Relaxed structures from a DFT study of CF3C(O)O adsorbed on Rh(111)

They can include metastable forms and reference structures, such as a clean host or a free molecule. Learned potentials proposed many of the starting structures, and made any amorphous part.

A slab (C2F3O2Rh64), relaxed in rev-vdW-DF2 with the first 32 atoms held:
71
Lattice="10.7803 0 0 -5.3901 9.336 0 0 0 25" pbc="T T F"
Rh 0 1.556 6
Rh 2.695 1.556 6
Rh 5.39 1.556 6
Rh 8.085 1.556 6
Rh -1.347 3.89 6
Rh 1.347 3.89 6
Rh 4.043 3.89 6
Rh 6.738 3.89 6
Rh -2.695 6.224 6
Rh 0 6.224 6
Rh 2.695 6.224 6
Rh 5.39 6.224 6
Rh -4.043 8.558 6
Rh -1.348 8.558 6
Rh 1.348 8.558 6
Rh 4.043 8.558 6
Rh 1.347 0.778 8.2
Rh 4.043 0.778 8.2
Rh 6.738 0.778 8.2
Rh 9.433 0.778 8.2
Rh 0 3.112 8.2
Rh 2.695 3.112 8.2
Rh 5.39 3.112 8.2
Rh 8.085 3.112 8.2
Rh -1.347 5.446 8.2
Rh 1.347 5.446 8.2
Rh 4.043 5.446 8.2
Rh 6.738 5.446 8.2
Rh -2.695 7.78 8.2
Rh 0 7.78 8.2
Rh 2.695 7.78 8.2
Rh 5.39 7.78 8.2
Rh 2.693 0.007 10.36
Rh 5.386 0.004 10.363
Rh 8.08 0.001 10.364
Rh 10.773 0.001 10.362
Rh 1.344 2.339 10.359
Rh 6.73 2.339 10.364
Rh 9.426 2.336 10.363
Rh 4.037 2.354 10.39
Rh -0.003 4.671 10.358
Rh 2.689 4.672 10.385
Rh 5.373 4.666 10.379
Rh 8.076 4.671 10.363
Rh -1.347 7.006 10.36
Rh 1.355 6.996 10.389
Rh 4.027 6.999 10.38
Rh 6.726 7.002 10.359
Rh 2.68 1.548 12.524
Rh -0.01 1.557 12.529
Rh 5.389 1.55 12.527
Rh 8.079 1.561 12.53
Rh -1.36 3.894 12.527
Rh 1.304 3.877 12.513
Rh 6.748 3.894 12.528
Rh -2.699 6.232 12.526
Rh -0.027 6.229 12.526
Rh 5.416 6.245 12.512
Rh -4.046 8.565 12.527
Rh -1.357 8.562 12.527
Rh 1.334 8.576 12.527
Rh 4.043 8.575 12.525
Rh 4.039 3.884 12.601
Rh 2.682 6.238 12.597
O 3.916 4.079 14.687
O 2.774 6.053 14.682
C 3.329 5.057 15.224
C 3.225 5.015 16.774
F 2.017 4.501 17.112
F 4.179 4.242 17.314
F 3.322 6.247 17.3

A slab (C2F3O2Rh64), relaxed in rev-vdW-DF2 with the first 32 atoms held:
71
Lattice="10.7803 0 0 -5.3901 9.336 0 0 0 25" pbc="T T F"
Rh 0 1.556 6
Rh 2.695 1.556 6
Rh 5.39 1.556 6
Rh 8.085 1.556 6
Rh -1.347 3.89 6
Rh 1.347 3.89 6
Rh 4.043 3.89 6
Rh 6.738 3.89 6
Rh -2.695 6.224 6
Rh 0 6.224 6
Rh 2.695 6.224 6
Rh 5.39 6.224 6
Rh -4.043 8.558 6
Rh -1.348 8.558 6
Rh 1.348 8.558 6
Rh 4.043 8.558 6
Rh 1.347 0.778 8.2
Rh 4.043 0.778 8.2
Rh 6.738 0.778 8.2
Rh 9.433 0.778 8.2
Rh 0 3.112 8.2
Rh 2.695 3.112 8.2
Rh 5.39 3.112 8.2
Rh 8.085 3.112 8.2
Rh -1.347 5.446 8.2
Rh 1.347 5.446 8.2
Rh 4.043 5.446 8.2
Rh 6.738 5.446 8.2
Rh -2.695 7.78 8.2
Rh 0 7.78 8.2
Rh 2.695 7.78 8.2
Rh 5.39 7.78 8.2
Rh 8.074 0.005 10.361
Rh 1.343 2.335 10.362
Rh 4.036 2.335 10.364
Rh 6.73 2.339 10.361
Rh 9.423 2.341 10.361
Rh -2.7 4.688 10.39
Rh -0.008 4.673 10.36
Rh 2.691 4.67 10.363
Rh 5.386 4.673 10.364
Rh -4.038 7.001 10.38
Rh -1.354 7.006 10.385
Rh 1.339 7.006 10.36
Rh 4.039 7.005 10.362
Rh -5.389 9.335 10.358
Rh -2.692 9.333 10.38
Rh -0.02 9.33 10.39
Rh -0.015 1.564 12.526
Rh 2.678 1.577 12.528
Rh 5.385 1.57 12.527
Rh 8.076 1.561 12.527
Rh -1.348 3.88 12.527
Rh 1.342 3.891 12.527
Rh 4.035 3.894 12.529
Rh 6.723 3.887 12.526
Rh 0.027 6.208 12.515
Rh 2.691 6.228 12.527
Rh 5.363 6.228 12.528
Rh -4.089 8.585 12.514
Rh 1.356 8.563 12.527
Rh 4.028 8.567 12.526
Rh -2.704 6.221 12.596
Rh -1.349 8.567 12.596
O -2.623 6.426 14.682
O -1.483 8.401 14.684
C -2.053 7.414 15.224
C -2.086 7.399 16.778
F -1.543 6.253 17.238
F -3.366 7.464 17.204
F -1.41 8.431 17.302

A slab (C2F3O2Rh64), relaxed in rev-vdW-DF2 with the first 32 atoms held:
71
Lattice="10.7803 0 0 -5.3901 9.336 0 0 0 25" pbc="T T F"
Rh 0 1.556 6
Rh 2.695 1.556 6
Rh 5.39 1.556 6
Rh 8.085 1.556 6
Rh -1.347 3.89 6
Rh 1.347 3.89 6
Rh 4.043 3.89 6
Rh 6.738 3.89 6
Rh -2.695 6.224 6
Rh 0 6.224 6
Rh 2.695 6.224 6
Rh 5.39 6.224 6
Rh -4.043 8.558 6
Rh -1.348 8.558 6
Rh 1.348 8.558 6
Rh 4.043 8.558 6
Rh 1.347 0.778 8.2
Rh 4.043 0.778 8.2
Rh 6.738 0.778 8.2
Rh 9.433 0.778 8.2
Rh 0 3.112 8.2
Rh 2.695 3.112 8.2
Rh 5.39 3.112 8.2
Rh 8.085 3.112 8.2
Rh -1.347 5.446 8.2
Rh 1.347 5.446 8.2
Rh 4.043 5.446 8.2
Rh 6.738 5.446 8.2
Rh -2.695 7.78 8.2
Rh 0 7.78 8.2
Rh 2.695 7.78 8.2
Rh 5.39 7.78 8.2
Rh 2.69 0.003 10.36
Rh 8.077 0.003 10.361
Rh 1.343 2.338 10.363
Rh 4.035 2.337 10.365
Rh 6.729 2.336 10.361
Rh 9.425 2.336 10.36
Rh -2.7 4.694 10.399
Rh -0.006 4.672 10.365
Rh 2.69 4.67 10.365
Rh 5.383 4.673 10.365
Rh -1.353 7.006 10.359
Rh 1.34 7.004 10.365
Rh 4.036 7.003 10.363
Rh 6.733 7.005 10.36
Rh -5.377 9.328 10.389
Rh -0.026 9.326 10.402
Rh -0.019 1.572 12.531
Rh 2.682 1.591 12.527
Rh 5.387 1.567 12.531
Rh 8.077 1.559 12.528
Rh -1.35 3.879 12.531
Rh 1.338 3.893 12.532
Rh 4.036 3.894 12.531
Rh 6.725 3.884 12.53
Rh -2.705 6.183 12.549
Rh 0.02 6.209 12.524
Rh 2.687 6.23 12.532
Rh 5.357 6.217 12.527
Rh -4.095 8.587 12.54
Rh 1.351 8.562 12.532
Rh 4.02 8.564 12.531
Rh -1.328 8.582 12.555
O -2.588 7.79 14.125
C -2.462 7.989 15.443
F 6.077 7.242 15.851
F -3.096 5.761 16.024
O -1.713 8.772 15.965
C -3.418 7.059 16.247
F -3.339 7.3 17.556
